Relaxed structures from a DFT study of P substituting for Ni at the Σ5 (310)[001] symmetric tilt grain boundary in fluorite NiSi2

They can include metastable forms and reference structures, such as a clean host or a free molecule. Learned potentials proposed many of the starting structures, and made any amorphous part.

A periodic cell (Ni55PSi112), relaxed in r2SCAN with the first 26 atoms held:
168
Lattice="5.3861 8.5162 0 -5.3861 8.5162 0 0 0 24.5604" pbc="T T T"
Ni -2.555 5.174 0.981
Ni 2.831 5.174 0.981
Si -3.897 9 1.099
Si 1.489 9.001 1.099
Si -1.43 9.138 1.162
Si 3.956 9.138 1.162
Ni 0.074 2.162 1.95
Ni 0.074 10.678 1.95
Ni -0.148 6.167 22.592
Ni -0.148 14.683 22.592
Si -3.992 10.443 22.722
Si 1.394 10.443 22.722
Si -1.388 10.543 22.737
Si 3.998 10.544 22.737
Si -1.474 4.523 23.595
Si -1.474 13.039 23.595
Si 1.407 4.787 23.678
Ni -2.56 8.873 23.684
Ni 2.826 8.874 23.684
Si 1.407 13.303 23.678
Ni -4.142 7.049 24.383
Si -1.248 7.027 24.362
Ni 1.244 7.049 24.383
Si 4.138 7.027 24.362
Si 0.133 2.947 24.469
Si 0.133 11.463 24.469
Si -3.962 6.641 2.031
Si 1.425 6.643 2.028
Si -1.307 6.666 2.141
Si 4.082 6.662 2.142
Si -1.302 3.989 2.637
Si 1.461 4 2.631
Si -1.301 12.506 2.627
Si 1.46 12.514 2.638
Ni -2.626 8.316 3.024
Ni 2.77 8.313 3.015
Ni 0.075 5.717 3.655
Si -3.993 10.016 3.697
Si -1.26 10.026 3.708
Si 1.401 10.012 3.69
Si 4.125 10.025 3.712
Ni 0.073 14.226 3.658
Ni -2.626 11.734 4.498
Ni 2.755 11.722 4.508
Si -4.007 7.419 4.585
Si -1.262 7.423 4.615
Si 1.396 7.419 4.578
Si 4.128 7.43 4.62
Si -1.289 4.872 5.324
Si 1.412 4.872 5.33
Si -1.284 13.393 5.336
Si 1.408 13.379 5.336
Ni 0.059 0.623 5.439
Ni 0.078 9.135 5.424
Si -1.322 2.309 6.227
Si 1.432 2.319 6.196
Si -1.294 10.838 6.187
Si 1.43 10.836 6.218
Ni -2.654 6.551 6.258
Ni 2.754 6.569 6.26
Ni 0.052 3.995 7.011
Ni 0.057 12.519 7.035
Si -1.29 8.249 7.065
Si -3.99 8.267 7.101
Si 1.401 8.262 7.098
Si 4.087 8.29 7.125
Si -1.308 5.656 7.906
Si 1.389 5.673 7.889
Ni -2.604 9.955 7.892
Si -1.282 14.211 7.91
Si 1.382 14.209 7.924
Ni 2.726 9.966 7.978
Si 1.404 3.133 8.71
Ni 0.025 7.347 8.728
Si -1.277 11.658 8.739
Si -1.281 3.164 8.751
Si 1.376 11.679 8.767
Ni 0.035 15.924 8.776
Ni 2.743 4.807 9.543
Ni -2.655 4.841 9.601
Si 1.355 9.043 9.627
Si -3.974 9.113 9.599
Si -1.284 9.08 9.588
Si 4.032 9.117 9.78
Ni 0.123 2.31 10.36
Si 1.343 6.445 10.441
Si 3.975 6.595 10.425
Si -3.926 6.633 10.463
Si -1.359 6.61 10.473
Ni 0.053 10.8 10.48
Si -1.423 12.526 11.328
Si -1.444 3.738 11.391
Si 1.448 3.933 11.355
Ni 2.513 8.081 11.411
Ni -2.63 8.38 11.398
Si 1.442 12.525 11.357
Si 1.578 10.089 12.031
Ni 3.949 9.981 12.056
P -1.45 10.206 12.052
Si -0.128 5.522 12.211
Si -4.582 9.76 12.245
Si 0.012 14.247 12.165
Si 3.876 7.996 13.349
Ni 2.574 11.869 13.316
Ni -2.604 11.98 13.279
Si -3.854 7.825 13.44
Si 1.319 7.927 13.449
Si -1.403 7.913 13.472
Ni -0.012 14.879 14.247
Ni -0.047 6.238 14.283
Si -1.31 10.373 14.345
Si 3.971 10.378 14.306
Si 1.266 10.321 14.391
Si -3.97 10.495 14.366
Si 1.375 4.502 14.932
Si 1.325 13.036 14.941
Si -1.366 13.064 14.944
Si -1.443 4.473 14.952
Ni 2.626 8.706 15.274
Ni -2.685 8.785 15.259
Ni -0.043 2.761 15.919
Si -1.372 7.014 15.993
Si 1.278 6.997 15.999
Si 4.006 7.024 15.966
Si -4.083 7.061 15.993
Ni -0.034 11.316 15.969
Ni -2.751 5.329 16.781
Ni 2.654 5.307 16.786
Si -4.098 9.597 16.874
Si -1.36 9.62 16.909
Si 1.283 9.592 16.903
Si 4.007 9.601 16.852
Si -1.397 3.643 17.584
Si 1.301 3.636 17.601
Si -1.408 12.151 17.615
Si 1.317 12.166 17.623
Ni -0.061 7.889 17.724
Ni -0.06 16.411 17.699
Si -1.431 6.2 18.504
Si 1.306 6.192 18.492
Ni -2.748 10.469 18.548
Ni 2.662 10.478 18.535
Si -1.423 14.716 18.494
Si 1.296 14.713 18.494
Ni -0.06 4.493 19.27
Ni -0.061 13.006 19.281
Si -4.107 8.769 19.39
Si -1.403 8.761 19.401
Si 1.292 8.771 19.392
Si 3.993 8.768 19.387
Si -1.383 2.825 20.199
Si 1.279 2.829 20.194
Ni -2.791 7.082 20.207
Ni 2.608 7.085 20.202
Si -1.389 11.341 20.202
Si 1.288 11.344 20.191
Si -1.43 5.358 20.966
Si 1.261 5.36 20.994
Si -1.429 13.874 20.968
Si 1.257 13.872 21
Ni -0.031 1.124 21.058
Ni -0.029 9.641 21.053
Ni -2.77 12.219 21.837
Ni 2.62 12.218 21.836
Si -1.41 7.947 21.881
Si 3.977 7.948 21.88
Si -4.071 7.906 22.086
Si 1.318 7.904 22.083

A periodic cell (Ni55PSi112), relaxed in r2SCAN with the first 26 atoms held:
168
Lattice="5.3861 8.5162 0 -5.3861 8.5162 0 0 0 24.5604" pbc="T T T"
Ni -2.555 5.174 0.981
Ni 2.831 5.174 0.981
Si -3.897 9 1.099
Si 1.489 9.001 1.099
Si -1.43 9.138 1.162
Si 3.956 9.138 1.162
Ni 0.074 2.162 1.95
Ni 0.074 10.678 1.95
Ni -0.148 6.167 22.592
Ni -0.148 14.683 22.592
Si -3.992 10.443 22.722
Si 1.394 10.443 22.722
Si -1.388 10.543 22.737
Si 3.998 10.544 22.737
Si -1.474 4.523 23.595
Si -1.474 13.039 23.595
Si 1.407 4.787 23.678
Ni -2.56 8.873 23.684
Ni 2.826 8.874 23.684
Si 1.407 13.303 23.678
Ni -4.142 7.049 24.383
Si -1.248 7.027 24.362
Ni 1.244 7.049 24.383
Si 4.138 7.027 24.362
Si 0.133 2.947 24.469
Si 0.133 11.463 24.469
Si -3.952 6.641 2.026
Si 1.433 6.641 2.028
Si -1.292 6.654 2.136
Si 4.093 6.654 2.135
Si -1.294 3.982 2.627
Si 1.471 3.989 2.633
Si -1.294 12.499 2.627
Si 1.473 12.504 2.632
Ni -2.603 8.302 3.014
Ni 2.781 8.297 3.025
Ni 0.085 5.703 3.648
Ni 0.088 14.22 3.643
Si -3.973 9.997 3.682
Si -1.242 10.002 3.711
Si 1.411 9.997 3.684
Si 4.145 10.001 3.712
Ni -2.611 11.702 4.49
Ni 2.777 11.702 4.496
Si -3.972 7.392 4.573
Si -1.246 7.412 4.618
Si 1.409 7.389 4.585
Si 4.144 7.405 4.624
Si -1.267 4.85 5.316
Si 1.43 4.843 5.312
Si -1.266 13.364 5.308
Si 1.432 13.365 5.309
Ni 0.107 0.589 5.42
Ni 0.097 9.109 5.425
Si -1.271 2.281 6.19
Ni -2.624 6.527 6.249
Si -3.921 10.801 6.197
Si -1.279 10.803 6.193
Si 1.461 10.8 6.195
Ni 2.763 6.511 6.265
Ni 0.086 3.979 6.991
Ni 0.082 12.503 6.982
Si -3.961 8.227 7.103
Si -1.259 8.226 7.1
Si 1.424 8.221 7.095
Si 4.131 8.222 7.087
Si -1.264 5.645 7.892
Si 1.413 5.636 7.92
Ni -2.58 9.91 7.909
Ni 2.812 9.897 7.899
Si -1.267 14.149 7.916
Si 1.405 14.173 7.895
Si 1.466 11.629 8.645
Si -1.257 3.12 8.691
Si 1.431 3.095 8.683
Si -1.222 11.619 8.699
Ni 0.052 7.334 8.755
Ni 0.04 15.863 8.762
Ni -2.613 4.779 9.531
Ni 2.781 4.741 9.584
Si -3.956 9.044 9.586
Si 1.44 9.007 9.579
Si -1.291 9.072 9.772
Si 4.054 9.052 9.777
Ni 0.108 2.281 10.299
Ni 0.213 10.799 10.273
Si -4.002 6.44 10.437
Si -1.37 6.526 10.43
Si 4.008 6.534 10.433
Si 1.387 6.427 10.454
Si 1.51 3.829 11.298
Si -1.359 12.094 11.35
Si 1.472 12.485 11.28
Si -1.417 3.722 11.36
Ni -2.81 8.104 11.36
Ni 2.577 8.078 11.405
Si 1.371 9.992 12.038
Si -4.383 9.786 12.102
Ni -1.134 9.884 12.06
Ni 4.033 9.96 12.067
Si -0.079 5.505 12.183
Si -0.147 14.014 12.189
Ni 2.566 11.867 13.236
Si -1.496 8.008 13.339
Si -3.922 7.797 13.405
Si 1.411 7.904 13.43
Si 3.925 8.02 13.376
P -2.794 12.435 13.617
Ni -0.108 6.38 14.227
Si -1.412 10.447 14.203
Ni -0.03 14.853 14.238
Si 3.942 10.399 14.294
Si -4.031 10.508 14.306
Si 1.322 10.38 14.4
Si -1.486 4.546 14.885
Si 1.329 13.04 14.893
Si 1.13 4.682 15.183
Ni -2.779 8.847 15.225
Si -1.284 13.164 15.181
Ni 2.619 8.732 15.293
Ni -0.077 2.823 15.901
Si -1.436 7.107 15.948
Ni -0.077 11.311 15.915
Si -4.111 7.102 15.975
Si 1.246 7.069 16.009
Si 3.992 7.068 15.978
Ni -2.772 5.361 16.748
Si -1.406 9.637 16.849
Si 3.996 9.652 16.849
Ni 2.623 5.366 16.86
Si -4.138 9.639 16.873
Si 1.247 9.623 16.896
Si 1.278 3.646 17.63
Si -1.434 3.679 17.587
Si -1.422 12.161 17.628
Si 1.288 12.188 17.593
Ni -0.104 7.916 17.706
Ni -0.083 16.445 17.703
Si -1.456 6.215 18.485
Si 1.27 6.245 18.532
Si 3.947 6.249 18.534
Ni -2.759 10.487 18.541
Ni 2.635 10.505 18.527
Si 1.282 14.74 18.478
Ni -0.081 4.51 19.273
Ni -0.071 13.03 19.271
Si -4.114 8.783 19.384
Si -1.425 8.783 19.392
Si 1.269 8.79 19.38
Si 3.968 8.793 19.392
Si -1.398 2.837 20.198
Si 1.266 2.844 20.198
Ni -2.801 7.092 20.202
Ni 2.585 7.119 20.231
Si -1.396 11.353 20.199
Si 1.273 11.365 20.191
Si -1.444 5.371 20.968
Si 1.252 5.369 20.997
Ni -0.038 9.653 21.047
Si -1.442 13.892 20.97
Si 1.254 13.879 20.997
Ni -0.036 1.134 21.053
Ni -2.772 12.226 21.834
Ni 2.614 12.222 21.839
Si -1.413 7.95 21.876
Si 3.976 7.956 21.888
Si -4.077 7.91 22.083
Si 1.307 7.917 22.095

A periodic cell (Ni55PSi112), relaxed in r2SCAN with the first 26 atoms held:
168
Lattice="5.3861 8.5162 0 -5.3861 8.5162 0 0 0 24.5604" pbc="T T T"
Ni -2.555 5.174 0.981
Ni 2.831 5.174 0.981
Si -3.897 9 1.099
Si 1.489 9.001 1.099
Si -1.43 9.138 1.162
Si 3.956 9.138 1.162
Ni 0.074 2.162 1.95
Ni 0.074 10.678 1.95
Ni -0.148 6.167 22.592
Ni -0.148 14.683 22.592
Si -3.992 10.443 22.722
Si 1.394 10.443 22.722
Si -1.388 10.543 22.737
Si 3.998 10.544 22.737
Si -1.474 4.523 23.595
Si -1.474 13.039 23.595
Si 1.407 4.787 23.678
Ni -2.56 8.873 23.684
Ni 2.826 8.874 23.684
Si 1.407 13.303 23.678
Ni -4.142 7.049 24.383
Si -1.248 7.027 24.362
Ni 1.244 7.049 24.383
Si 4.138 7.027 24.362
Si 0.133 2.947 24.469
Si 0.133 11.463 24.469
Si -3.951 6.651 2.028
Si 1.436 6.651 2.028
Si -1.304 6.671 2.136
Si 4.084 6.669 2.138
Si -1.289 4 2.624
Si 1.464 4.007 2.631
Si -1.29 12.518 2.629
Si 1.466 12.525 2.634
Ni -2.61 8.322 3.018
Ni 2.778 8.323 3.018
Ni 0.081 5.729 3.639
Ni 0.083 14.252 3.649
Si -3.97 10.031 3.682
Si -1.255 10.037 3.709
Si 1.419 10.031 3.683
Si 4.136 10.036 3.709
Ni -2.618 11.744 4.494
Ni 2.777 11.744 4.491
Si -3.986 7.438 4.58
Si -1.237 7.449 4.616
Si 1.396 7.431 4.572
Si 4.145 7.456 4.62
Si -1.27 4.897 5.315
Si 1.427 4.895 5.311
Si -1.279 13.417 5.318
Si 1.437 13.412 5.313
Ni 0.1 0.657 5.423
Ni 0.097 9.162 5.418
Si -1.271 2.357 6.202
Si 1.457 2.353 6.211
Ni -2.619 6.58 6.25
Ni 2.748 6.581 6.243
Si -1.272 10.862 6.188
Si 1.454 10.864 6.194
Ni 0.083 4.065 7.009
Ni 0.081 12.562 6.979
Si -3.944 8.302 7.086
Si -1.268 8.296 7.088
Si 1.431 8.305 7.094
Si 4.098 8.302 7.079
Si -1.26 5.738 7.914
Si 1.415 5.738 7.922
Ni -2.569 9.985 7.913
Ni 2.8 9.993 7.906
Si -1.269 14.236 7.893
Si 1.404 14.246 7.905
Si -1.234 3.18 8.727
Si 1.448 3.183 8.686
Si -1.219 11.694 8.707
Si 1.446 11.707 8.671
Ni 0.033 15.955 8.695
Ni 0.05 7.47 8.756
Ni 2.801 4.838 9.558
Ni -2.601 4.854 9.552
Si -3.98 9.097 9.56
Si 1.426 9.142 9.597
Si 4.094 9.143 9.758
Si -1.295 9.203 9.803
Ni 0.177 2.364 10.332
Si -4.103 6.523 10.44
Si 1.394 6.521 10.422
Si -1.372 6.63 10.406
Ni 0.2 10.967 10.403
Si -1.244 15.034 10.509
Si 1.486 4.018 11.304
Ni 2.618 8.134 11.339
Ni -2.818 8.156 11.339
Si -1.401 12.374 11.333
Si 1.465 12.652 11.282
Si -1.418 3.748 11.37
Ni 4.001 10.042 12.02
Si -3.888 10.109 12.011
Ni -1.458 10.109 12.019
Si 1.55 10.098 12.011
Si -0.123 5.578 12.158
Si -1.126 14.005 13.083
Si 4.053 7.937 13.247
P 1.134 13.892 13.217
Si -4.077 7.784 13.31
Si -1.521 8.044 13.319
Ni 2.631 11.847 13.327
Ni -2.732 12.01 13.32
Si 1.462 7.901 13.382
Ni -0.068 6.372 14.202
Si -1.463 10.308 14.287
Si 4.037 10.32 14.28
Si -4.104 10.395 14.342
Si 1.348 10.241 14.395
Si 1.28 4.522 14.944
Si -1.393 4.495 14.96
Si 1.411 12.786 15.142
Si -1.484 12.874 15.143
Ni -2.898 8.631 15.213
Ni 2.762 8.594 15.24
Ni -0.053 2.796 15.94
Si -1.426 7 15.94
Ni -0.059 11.181 15.944
Si 4.103 6.894 15.978
Si -4.228 6.951 16.019
Si 1.274 6.978 15.972
Ni -2.788 5.275 16.798
Ni 2.625 5.261 16.817
Si -1.46 9.515 16.826
Si 1.323 9.492 16.88
Si -4.147 9.56 16.891
Si 4.012 9.582 16.862
Si -1.415 3.609 17.612
Si 1.279 3.596 17.633
Ni -0.093 7.856 17.691
Si -1.415 12.081 17.656
Si 1.276 12.084 17.674
Ni -0.089 16.416 17.794
Si -1.452 6.174 18.495
Si 1.28 6.173 18.496
Ni -2.754 10.423 18.541
Ni 2.643 10.436 18.545
Si -1.455 14.711 18.518
Si 1.283 14.709 18.516
Ni -0.079 4.47 19.285
Ni -0.079 12.993 19.292
Si -4.108 8.749 19.424
Si -1.403 8.736 19.39
Si 1.258 8.74 19.381
Si 3.963 8.752 19.43
Si -1.398 2.8 20.203
Si 1.275 2.809 20.192
Ni -2.784 7.063 20.22
Ni 2.57 7.068 20.22
Si -1.402 11.316 20.204
Si 1.278 11.328 20.202
Si -1.431 5.346 20.976
Si 1.241 5.342 21.001
Si -1.441 13.87 20.973
Si 1.252 13.86 21.002
Ni -0.034 1.12 21.075
Ni -0.036 9.632 21.053
Ni -2.774 12.21 21.832
Ni 2.616 12.21 21.837
Si -1.412 7.939 21.882
Si 3.964 7.938 21.884
Si -4.07 7.902 22.087
Si 1.308 7.902 22.091

A periodic cell (Ni55PSi112), relaxed in r2SCAN with the first 26 atoms held:
168
Lattice="5.3861 8.5162 0 -5.3861 8.5162 0 0 0 24.5604" pbc="T T T"
Ni -2.555 5.174 0.981
Ni 2.831 5.174 0.981
Si -3.897 9 1.099
Si 1.489 9.001 1.099
Si -1.43 9.138 1.162
Si 3.956 9.138 1.162
Ni 0.074 2.162 1.95
Ni 0.074 10.678 1.95
Ni -0.148 6.167 22.592
Ni -0.148 14.683 22.592
Si -3.992 10.443 22.722
Si 1.394 10.443 22.722
Si -1.388 10.543 22.737
Si 3.998 10.544 22.737
Si -1.474 4.523 23.595
Si -1.474 13.039 23.595
Si 1.407 4.787 23.678
Ni -2.56 8.873 23.684
Ni 2.826 8.874 23.684
Si 1.407 13.303 23.678
Ni -4.142 7.049 24.383
Si -1.248 7.027 24.362
Ni 1.244 7.049 24.383
Si 4.138 7.027 24.362
Si 0.133 2.947 24.469
Si 0.133 11.463 24.469
Si -3.952 6.641 2.031
Si 1.438 6.646 2.027
Si -1.29 6.657 2.135
Si 4.098 6.654 2.14
Si -1.291 3.989 2.623
Si 1.476 3.99 2.634
Si -1.29 12.503 2.631
Si 1.473 12.509 2.631
Ni -2.601 8.303 3.018
Ni 2.784 8.308 3.02
Ni 0.094 5.706 3.64
Si -3.967 10.006 3.68
Si -1.24 10.008 3.717
Si 1.415 10.009 3.686
Si 4.146 10.014 3.712
Ni 0.093 14.222 3.666
Ni -2.605 11.71 4.5
Ni 2.778 11.723 4.49
Si -3.963 7.404 4.585
Si -1.23 7.419 4.615
Si 1.411 7.402 4.576
Si 4.151 7.422 4.613
Si -1.256 4.864 5.312
Si 1.439 4.861 5.307
Si -1.262 13.368 5.331
Si 1.44 13.374 5.339
Ni 0.111 0.612 5.425
Ni 0.104 9.117 5.43
Si -1.264 2.319 6.182
Ni 2.767 6.541 6.249
Si -3.914 10.821 6.212
Si -1.268 10.814 6.204
Si 1.46 10.824 6.195
Ni -2.59 6.546 6.263
Ni 0.096 4.006 6.991
Ni 0.085 12.493 7.025
Si 1.432 8.244 7.103
Si 4.136 8.237 7.068
Si -3.926 8.255 7.087
Si -1.244 8.257 7.118
Si -1.254 5.66 7.924
Si 1.42 5.673 7.906
Ni -2.569 9.95 7.933
Ni 2.814 9.945 7.888
Si -1.258 14.171 7.884
Si 1.438 14.16 7.896
Si -1.229 3.148 8.703
Si 1.469 3.166 8.69
Si 1.429 11.619 8.739
Ni 0.097 15.859 8.719
Ni 0.066 7.368 8.799
Si -1.228 11.649 8.78
Ni -2.609 4.755 9.556
Ni 2.787 4.834 9.587
Si -3.935 9.039 9.589
Si 1.414 9.103 9.551
Si 4.253 9.162 9.558
Si -1.335 9.078 9.793
Ni 0.184 2.324 10.308
Si -3.988 6.401 10.449
Si -1.392 6.524 10.445
Ni 0.154 10.764 10.42
Si -1.261 15.029 10.381
Si 1.355 6.443 10.487
Si 1.453 3.977 11.335
P 2.871 8.274 11.256
Si -1.407 3.668 11.394
Ni -2.841 8.059 11.397
Si -1.437 12.252 11.413
Si 1.512 12.389 11.371
Si -4.034 9.992 12.048
Ni -1.557 10.016 12.047
Ni 4.207 9.861 12.084
Si -0.144 5.527 12.21
Si -0.083 14.021 12.21
Si 0.597 9.751 12.418
Ni -2.857 11.86 13.305
Ni 2.711 12.04 13.346
Si 1.459 7.761 13.43
Si -3.97 7.882 13.445
Si -1.5 7.987 13.369
Si 3.891 7.972 13.492
Ni -0.079 14.847 14.248
Ni -0.061 6.318 14.257
Si -1.415 10.402 14.306
Si 3.966 10.407 14.276
Si -4.131 10.339 14.4
Si 1.38 10.559 14.424
Si 1.288 4.5 14.943
Si -1.48 13.033 14.929
Si -1.412 4.541 14.999
Si 1.32 13.074 14.95
Ni -2.753 8.721 15.286
Ni 2.601 8.778 15.274
Ni -0.077 2.772 15.958
Si -4.127 7.021 16.005
Si -1.405 7.019 15.985
Si 3.963 7.04 15.986
Si 1.248 7.057 15.986
Ni -0.092 11.348 15.956
Ni -2.771 5.324 16.816
Ni 2.597 5.337 16.783
Si -4.127 9.596 16.901
Si -1.402 9.635 16.863
Si 1.23 9.626 16.88
Si 3.98 9.616 16.872
Si -1.434 3.639 17.608
Si 1.282 3.645 17.609
Si -1.441 12.181 17.61
Si 1.269 12.172 17.628
Ni -0.094 7.911 17.703
Ni -0.094 16.412 17.709
Si -1.45 6.214 18.507
Si 1.273 6.214 18.491
Ni -2.758 10.481 18.547
Ni 2.615 10.475 18.538
Si -1.461 14.719 18.5
Si 1.274 14.723 18.507
Ni -0.08 4.501 19.273
Ni -0.09 13.023 19.292
Si -4.121 8.773 19.387
Si -1.419 8.777 19.394
Si 1.261 8.773 19.387
Si 3.962 8.774 19.392
Si -1.402 2.826 20.194
Si 1.267 2.838 20.195
Ni -2.801 7.095 20.212
Ni 2.58 7.089 20.208
Si -1.403 11.344 20.202
Si 1.261 11.354 20.193
Si -1.443 5.367 20.969
Si 1.248 5.357 20.995
Si -1.447 13.885 20.976
Si 1.25 13.878 20.999
Ni -0.043 1.129 21.052
Ni -0.042 9.644 21.057
Ni -2.777 12.221 21.841
Ni 2.612 12.22 21.833
Si -1.416 7.947 21.882
Si 3.968 7.945 21.878
Si -4.077 7.911 22.088
Si 1.309 7.912 22.087

A periodic cell (Ni55PSi112), relaxed in r2SCAN with the first 26 atoms held:
168
Lattice="5.3861 8.5162 0 -5.3861 8.5162 0 0 0 24.5604" pbc="T T T"
Ni -2.555 5.174 0.981
Ni 2.831 5.174 0.981
Si -3.897 9 1.099
Si 1.489 9.001 1.099
Si -1.43 9.138 1.162
Si 3.956 9.138 1.162
Ni 0.074 2.162 1.95
Ni 0.074 10.678 1.95
Ni -0.148 6.167 22.592
Ni -0.148 14.683 22.592
Si -3.992 10.443 22.722
Si 1.394 10.443 22.722
Si -1.388 10.543 22.737
Si 3.998 10.544 22.737
Si -1.474 4.523 23.595
Si -1.474 13.039 23.595
Si 1.407 4.787 23.678
Ni -2.56 8.873 23.684
Ni 2.826 8.874 23.684
Si 1.407 13.303 23.678
Ni -4.142 7.049 24.383
Si -1.248 7.027 24.362
Ni 1.244 7.049 24.383
Si 4.138 7.027 24.362
Si 0.133 2.947 24.469
Si 0.133 11.463 24.469
Si -3.958 6.644 2.029
Si 1.43 6.647 2.025
Si -1.303 6.666 2.137
Si 4.086 6.663 2.139
Si -1.297 3.988 2.629
Si 1.465 3.995 2.633
Si -1.296 12.504 2.629
Si 1.463 12.512 2.635
Ni -2.613 8.312 3.021
Ni 2.774 8.309 3.019
Ni 0.081 5.718 3.639
Si -3.982 10.01 3.688
Si -1.25 10.018 3.711
Si 1.405 10.008 3.688
Si 4.131 10.018 3.708
Ni 0.077 14.23 3.651
Ni -2.617 11.718 4.498
Ni 2.764 11.718 4.496
Si -3.992 7.413 4.578
Si -1.251 7.425 4.621
Si 1.401 7.41 4.58
Si 4.129 7.425 4.625
Si -1.286 4.877 5.303
Si 1.423 4.871 5.307
Si -1.283 13.388 5.322
Si 1.421 13.38 5.319
Ni 0.08 0.615 5.425
Ni 0.091 9.125 5.427
Si -1.291 2.31 6.2
Si 1.438 2.315 6.194
Si -1.286 10.821 6.2
Si 1.446 10.825 6.202
Ni 2.747 6.549 6.271
Ni -2.637 6.551 6.256
Ni 0.062 4.021 6.965
Ni 0.07 12.52 6.996
Si -3.982 8.25 7.097
Si -1.277 8.259 7.097
Si 1.408 8.257 7.115
Si 4.107 8.26 7.102
Si -1.285 5.669 7.906
Si 1.377 5.685 7.913
Ni -2.608 9.941 7.909
Ni 2.789 9.941 7.922
Si -1.281 14.183 7.915
Si 1.391 14.194 7.905
Si 1.424 3.163 8.648
Si -1.262 3.155 8.695
Si 1.418 11.647 8.694
Si -1.281 11.671 8.702
Ni 0.018 7.382 8.777
Ni 0.028 15.889 8.765
Ni -2.629 4.791 9.555
Ni 2.747 4.811 9.562
Si -3.99 9.058 9.565
Si 1.405 9.089 9.594
Si -1.345 9.091 9.769
Si 4.078 9.124 9.801
Ni 0.143 2.346 10.268
Ni 0.092 10.835 10.303
Si -1.413 6.561 10.448
Si 3.976 6.594 10.431
Si -4.031 6.449 10.453
Si 1.381 6.512 10.455
Si 1.461 3.989 11.311
Si 1.452 12.466 11.288
Si -1.409 3.687 11.4
Ni -2.866 8.098 11.428
Ni 2.575 8.204 11.394
Si -1.458 12.216 11.402
Si -3.941 10.063 11.912
Si 1.087 9.948 12.105
Ni -1.363 9.961 12.075
Si -0.121 5.542 12.176
Ni 4.372 9.923 12.208
Si -0.175 14.038 12.163
Ni 2.521 11.845 13.22
Si -1.455 7.932 13.266
Ni -2.91 11.732 13.306
Si -4.125 7.904 13.416
Si 1.419 7.879 13.431
Si 3.849 7.983 13.373
Si 0.887 1.734 14.17
Ni -0.064 6.323 14.216
Ni -0.166 14.797 14.207
Si -1.36 10.404 14.275
Si 3.835 10.403 14.333
Si 1.288 10.357 14.414
Si -1.501 4.505 14.877
Si 1.263 4.476 14.921
Si -1.527 12.977 14.919
Si 1.273 13.022 14.875
P -2.694 8.652 15.298
Ni 2.594 8.71 15.291
Ni -0.13 2.798 15.925
Si -4.243 6.908 15.947
Ni -0.062 11.315 15.936
Si -1.299 6.946 16.014
Si 1.261 6.992 15.992
Si 3.94 7.005 15.963
Ni -2.773 5.335 16.76
Ni 2.603 5.301 16.784
Si 1.278 9.601 16.922
Si 3.95 9.616 16.869
Si -4.191 9.657 16.877
Si -1.287 9.653 16.949
Si 1.258 3.644 17.586
Si -1.444 3.66 17.604
Si -1.424 12.18 17.601
Si 1.288 12.175 17.605
Ni -0.051 7.885 17.746
Ni -0.082 16.419 17.674
Si -1.454 6.205 18.507
Si 1.296 6.19 18.506
Ni -2.754 10.468 18.517
Si -1.448 14.719 18.482
Si 1.287 14.729 18.492
Ni 2.63 10.488 18.557
Ni -0.081 4.497 19.277
Ni -0.074 13.022 19.275
Si -4.117 8.763 19.378
Si -1.411 8.762 19.413
Si 1.283 8.77 19.413
Si 3.983 8.774 19.386
Si -1.397 2.828 20.206
Si 1.272 2.828 20.18
Ni -2.802 7.083 20.212
Ni 2.61 7.087 20.207
Si -1.398 11.34 20.186
Si 1.268 11.356 20.199
Si -1.44 5.361 20.972
Si 1.255 5.359 20.992
Si -1.433 13.879 20.97
Si 1.249 13.873 20.997
Ni -0.033 1.125 21.053
Ni -0.039 9.647 21.063
Ni -2.772 12.217 21.828
Ni 2.612 12.221 21.843
Si -1.416 7.945 21.882
Si 3.978 7.947 21.882
Si -4.077 7.908 22.085
Si 1.316 7.907 22.085
